Relaxed surfaces of Y4Te3S3 (R3m)

Miller indices refer to the conventional cell with roughly a = 4.1 Å, c = 57.0 Å. A slab's termination, or an adsorbate's site, needn't be the most stable one. Unless it was free, the lattice is the bulk crystal's, which may come from another functional.

A (0001) slab (3 S, 3 Te and 4 Y atoms), relaxed in r2SCAN+rVV10 with the first 4 atoms held:
10
Lattice="4.1358 0 0 -2.0679 3.5817 0 0 0 31.7233" pbc="T T F"
Y 0 0 12.784
Te 0 2.388 14.499
Te 2.068 1.194 17.768
Y 0 0 19.489
Te 0 0 7.649
Y 0 2.388 9.36
S 2.068 1.194 11.074
S 0 2.388 21.196
Y 2.068 1.194 22.954
S 0 0 24.089

A (11-20) slab (18 S, 18 Te and 24 Y atoms), relaxed in r2SCAN+rVV10 with the first 20 atoms held:
60
Lattice="7.1634 0 0 2.3878 19.6265 0 0 0 25.6395" pbc="T T F"
Y 7.163 0.068 11.786
S 2.388 1.193 11.786
Te 4.776 4.396 11.786
Y 7.163 6.115 11.786
S 2.388 7.817 11.786
Y 4.776 9.531 11.786
Te 7.163 11.245 11.786
Te 2.388 14.515 11.786
Y 4.776 16.236 11.786
S 7.163 17.933 11.786
Y 3.582 0.068 13.854
S 5.969 1.193 13.854
Te 1.194 4.396 13.854
Y 3.582 6.115 13.854
S 5.969 7.817 13.854
Y 1.194 9.531 13.854
Te 3.582 11.245 13.854
Te 5.969 14.515 13.854
Y 8.357 16.236 13.854
S 3.582 17.933 13.854
Te 7.194 9.733 6.618
Te 2.445 16.254 6.553
Te 4.715 5.89 6.667
S 2.382 0.193 7.346
Y 7.305 6.628 7.699
Y 4.614 9.027 7.689
Y 4.95 16.962 7.748
Y 9.494 19.327 7.902
S 7.263 18.003 8.229
S 2.373 7.84 8.28
Te 5.852 14.642 9.396
Te 1.086 4.431 9.455
Y 8.26 9.782 9.502
Te 3.702 11.22 9.46
Y 8.496 16.028 9.468
Y 3.65 5.932 9.561
Y 3.651 0.201 9.736
S 6.058 1.312 9.696
S 5.968 7.829 9.838
S 3.52 17.896 9.94
S 7.102 17.896 15.699
S 2.386 7.829 15.801
Y 0.07 0.201 15.903
S 2.476 1.312 15.944
Y 7.232 5.932 16.079
Y 4.678 9.782 16.137
Te 4.668 4.431 16.184
Te 7.284 11.22 16.18
Te 2.27 14.642 16.244
Y 4.914 16.028 16.172
S 5.955 7.84 17.359
S 3.682 18.003 17.411
Y 5.912 19.327 17.738
Y 3.723 6.628 17.941
Y 8.531 16.962 17.892
Y 8.195 9.027 17.95
S 5.964 0.193 18.293
Te 1.134 5.89 18.972
Te 3.612 9.733 19.021
Te 6.027 16.254 19.086

A (0001) slab (3 S, 3 Te and 4 Y atoms), relaxed in r2SCAN+rVV10 with the first 4 atoms held:
10
Lattice="4.1358 0 0 -2.0679 3.5817 0 0 0 31.6572" pbc="T T F"
Y 0 0 12.829
S 0 2.388 13.955
Te 2.068 1.194 17.158
Y 0 0 18.876
Te 0 0 7.652
Y 0 2.388 9.364
S 2.068 1.194 11.075
S 0 2.388 20.588
Y 2.068 1.194 22.303
Te 0 0 24.014

A (1 0 -1 16) slab (15 S, 15 Te and 20 Y atoms), relaxed in r2SCAN+rVV10 with the first 20 atoms held:
50
Lattice="4.1358 0 0 0 27.3879 0 0 0 29.3918" pbc="T T F"
Te 2.068 20.549 12.687
Y 0 5.045 12.783
S 2.068 6.684 12.854
Y 0 18.488 13.028
S 2.068 2.95 13.156
S 2.068 16.427 13.367
Y 0 0.901 13.484
Y 0 14.374 13.699
Te 2.068 26.223 13.829
Te 2.068 12.31 14.042
Te 0 23.047 15.254
Y 2.068 7.543 15.35
S 0 9.182 15.42
Y 2.068 20.986 15.594
S 0 5.448 15.723
S 0 18.925 15.934
Y 2.068 3.399 16.051
Y 2.068 16.873 16.266
Te 0 1.333 16.396
Te 0 14.809 16.608
Te 2.068 21.718 7.142
S 2.068 1.858 7.748
Y 0 0.207 8.023
Y 0 23.463 8.05
S 2.068 25.696 8.095
Te 0 17.975 10.055
Y 2.068 2.664 10.273
S 0 4.272 10.265
Te 0 10.03 10.368
S 0 0.524 10.661
Y 2.068 15.937 10.683
S 0 14.101 10.889
Y 2.068 25.679 10.919
Te 0 23.603 11.048
Y 2.068 11.866 11.09
Y 0 10.024 17.92
Te 2.068 25.738 17.877
Y 0 23.68 18.129
S 2.068 7.724 18.2
Y 0 5.921 18.401
S 2.068 11.419 18.37
S 2.068 21.475 18.469
Y 0 19.403 18.872
Te 2.068 3.869 19.021
Te 2.068 17.362 19.207
Y 2.068 26.102 20.843
S 0 23.877 20.939
Y 2.068 22.034 21.113
Te 0 0.537 21.583
Te 0 20.033 21.83

A (11-26) slab (18 S, 18 Te and 24 Y atoms), relaxed in r2SCAN+rVV10 with the first 20 atoms held:
60
Lattice="7.1634 0 0 2.3878 20.0575 0 0 0 26.8295" pbc="T T F"
Te 4.776 2.596 11.697
Te 5.969 12.924 11.76
Y 7.163 4.278 12.051
Y 8.357 14.608 12.115
S 2.388 5.944 12.402
S 3.582 16.269 12.465
Y 4.776 7.62 12.756
Y 5.969 17.992 12.828
Te 7.163 9.298 13.109
S 8.357 19.093 13.06
Te 1.194 2.17 13.72
Te 2.388 12.497 13.783
Y 3.582 3.851 14.075
Y 4.776 14.181 14.138
S 5.969 5.517 14.426
S 7.163 15.842 14.488
Y 1.194 7.194 14.779
Y 2.388 17.565 14.851
Te 3.582 8.872 15.133
S 4.776 18.667 15.083
Te 4.633 5.123 7.047
Te 5.99 15.732 7.026
Te 7.11 8.879 7.654
Y 7.25 5.631 8.159
Y 8.507 16.176 8.322
S 8.326 19.059 8.496
Y 4.549 7.967 8.635
S 2.291 6.723 9.03
S 3.651 17.102 9.025
Y 5.891 18.454 8.951
Te 1.049 3.106 9.415
Te 2.248 13.552 9.436
Y 4.881 14.916 9.843
Y 3.588 4.596 9.902
S 5.943 6.377 10.498
Y 1.017 8.485 10.488
S 7.092 16.625 10.655
Te 3.694 9.757 10.827
Y 2.448 18.631 10.829
S 4.882 19.656 11.055
Te 4.643 1.723 15.998
Te 5.85 12.13 16.142
Y 7.266 3.106 16.267
S 2.391 5.108 16.331
S 3.52 15.413 16.284
Y 8.525 13.446 16.393
Y 6.079 17.272 16.863
Y 4.723 6.923 17.001
S 8.487 18.367 17.168
Te 7.301 8.361 17.411
S 5.998 4.779 17.84
S 7.293 15.169 17.963
Y 3.747 3.505 18.182
Y 4.975 14.061 18.23
Y 2.359 16.394 18.572
Y 1.062 5.843 18.673
Te 1.176 2.56 19.089
S 4.804 16.779 19.197
Te 2.478 13.127 19.289
Te 3.657 6.324 19.834
